Relaxed structures from a DFT study of gaseous SiHI; name: iodosilylene

They can include metastable forms and fragments. An ion may have rearranged or come apart. Learned potentials proposed many of the starting structures.

The neutral form of SiHI (1 H, 1 I and 1 Si atoms, singlet), relaxed in ωB97X-D3(BJ):
3
pbc="F F F"
Si -0.344 -0.043 -0.864
H 0.841 -0.914 -0.49
I -0.498 0.957 1.354

The cation of SiHI (1 H, 1 I and 1 Si atoms, charge +1, doublet), relaxed in ωB97X-D3(BJ):
3
pbc="F F F"
Si -0.161 -0.124 -0.664
H 0.992 -1.051 -0.447
I -0.831 1.175 1.11

The anion of SiHI (1 H, 1 I and 1 Si atoms, charge -1, doublet), relaxed in ωB97X-D3(BJ):
3
pbc="F F F"
Si -0.297 -0.116 -0.947
H 0.895 -0.933 -0.427
I -0.599 1.049 1.374
